Relaxed structures: AsI2

In AsI2, every As atom was replaced by Sb or Bi. Each began in the structure of AsI2, and the atoms and the lattice relaxed within its symmetry.

AsI2 (P-1), relaxed in rev-vdW-DF2 (VASP) (doubtful):
{"group": "P-1", "cell": {"a": 4.427, "b": 7.006, "c": 7.536, "alpha": 81.15, "beta": 73.72, "gamma": 88.73}, "sites": [["As", "2i", 0.1091, 0.1729, 0.4543], ["I", "2i", 0.0989, 0.7734, 0.8435], ["I", "2i", 0.3587, 0.6993, 0.2921]]}

AsI2 (P-1), relaxed in PBEsol+D3(BJ) (GPAW):
{"group": "P-1", "cell": {"a": 4.139, "b": 6.732, "c": 7.296, "alpha": 98.59, "beta": 105.8, "gamma": 90.86}, "sites": [["As", "2i", 0.1221, 0.1806, 0.5483], ["I", "2i", 0.1117, 0.7743, 0.15], ["I", "2i", 0.3719, 0.6943, 0.7123]]}

AsI2 (P-1), relaxed in r2SCAN+D3(BJ) (VASP):
{"group": "P-1", "cell": {"a": 4.571, "b": 7.1, "c": 7.561, "alpha": 80.95, "beta": 73.39, "gamma": 86.24}, "sites": [["As", "2i", 0.1044, 0.164, 0.4565], ["I", "2i", 0.0812, 0.7718, 0.8405], ["I", "2i", 0.3418, 0.6983, 0.2971]]}

AsI2 (P-1), relaxed in HSE06+D3(BJ) (VASP):
{"group": "P-1", "cell": {"a": 4.394, "b": 6.873, "c": 7.391, "alpha": 81.04, "beta": 73.63, "gamma": 87.28}, "sites": [["As", "2i", 0.1098, 0.1689, 0.4549], ["I", "2i", 0.0882, 0.7728, 0.8447], ["I", "2i", 0.3492, 0.6951, 0.2945]]}

AsI2 (P-1), relaxed in PBEsol+D3 (SIESTA):
{"group": "P-1", "cell": {"a": 4.12, "b": 6.769, "c": 7.339, "alpha": 97.74, "beta": 105.43, "gamma": 92.14}, "sites": [["As", "2i", 0.1203, 0.1855, 0.5487], ["I", "2i", 0.1263, 0.7771, 0.1502], ["I", "2i", 0.382, 0.6906, 0.7127]]}

SbI2 (C2/m), relaxed in rev-vdW-DF2 (VASP) (doubtful):
{"group": "C2/m", "cell": {"a": 14.833, "b": 4.262, "c": 10.409, "beta": 134.24}, "sites": [["I", "4i", 0.049, 0, 0.3266], ["I", "4i", 0.2414, 0.5, 0.8207], ["Sb", "4i", 0.1264, 0.5, 0.2062]]}

SbI2 (C2/m), relaxed in r2SCAN+D3(BJ) (VASP):
{"group": "C2/m", "cell": {"a": 14.998, "b": 4.242, "c": 10.537, "beta": 134.37}, "sites": [["I", "4i", 0.0496, 0, 0.3221], ["I", "4i", 0.2444, 0.5, 0.8215], ["Sb", "4i", 0.1249, 0.5, 0.2034]]}

SbI2 (C2/m), relaxed in HSE06+D3(BJ) (VASP):
{"group": "C2/m", "cell": {"a": 14.482, "b": 4.187, "c": 10.06, "beta": 133.88}, "sites": [["I", "4i", 0.0463, 0, 0.3291], ["I", "4i", 0.2435, 0.5, 0.8222], ["Sb", "4i", 0.1252, 0.5, 0.2078]]}

BiI2 (C2/m), relaxed in rev-vdW-DF2 (VASP):
{"group": "C2/m", "cell": {"a": 14.9, "b": 4.366, "c": 10.421, "beta": 133.33}, "sites": [["Bi", "4i", 0.1274, 0, 0.2087], ["I", "4i", 0.0494, 0.5, 0.332], ["I", "4i", 0.2418, 0, 0.8239]]}

BiI2 (C2/m), relaxed in PBEsol+D3(BJ) (GPAW):
{"group": "C2/m", "cell": {"a": 14.247, "b": 4.278, "c": 9.835, "beta": 132.52}, "sites": [["Bi", "4i", 0.1278, 0, 0.2146], ["I", "4i", 0.0432, 0.5, 0.339], ["I", "4i", 0.2397, 0, 0.824]]}

BiI2 (C2/m), relaxed in r2SCAN+D3(BJ) (VASP):
{"group": "C2/m", "cell": {"a": 15.077, "b": 4.349, "c": 10.581, "beta": 133.73}, "sites": [["Bi", "4i", 0.1269, 0.5, 0.2064], ["I", "4i", 0.0512, 0, 0.3281], ["I", "4i", 0.2436, 0.5, 0.8236]]}

BiI2 (C2/m), relaxed in HSE06+D3(BJ) (VASP):
{"group": "C2/m", "cell": {"a": 14.531, "b": 4.3, "c": 10.078, "beta": 133.05}, "sites": [["Bi", "4i", 0.127, 0, 0.2112], ["I", "4i", 0.0463, 0.5, 0.3346], ["I", "4i", 0.2425, 0, 0.8241]]}

BiI2 (C2/m), relaxed in PBEsol+D3 (SIESTA):
{"group": "C2/m", "cell": {"a": 14.245, "b": 4.328, "c": 9.696, "beta": 132.22}, "sites": [["Bi", "4i", 0.1276, 0, 0.2156], ["I", "4i", 0.0412, 0.5, 0.3395], ["I", "4i", 0.239, 0, 0.8236]]}
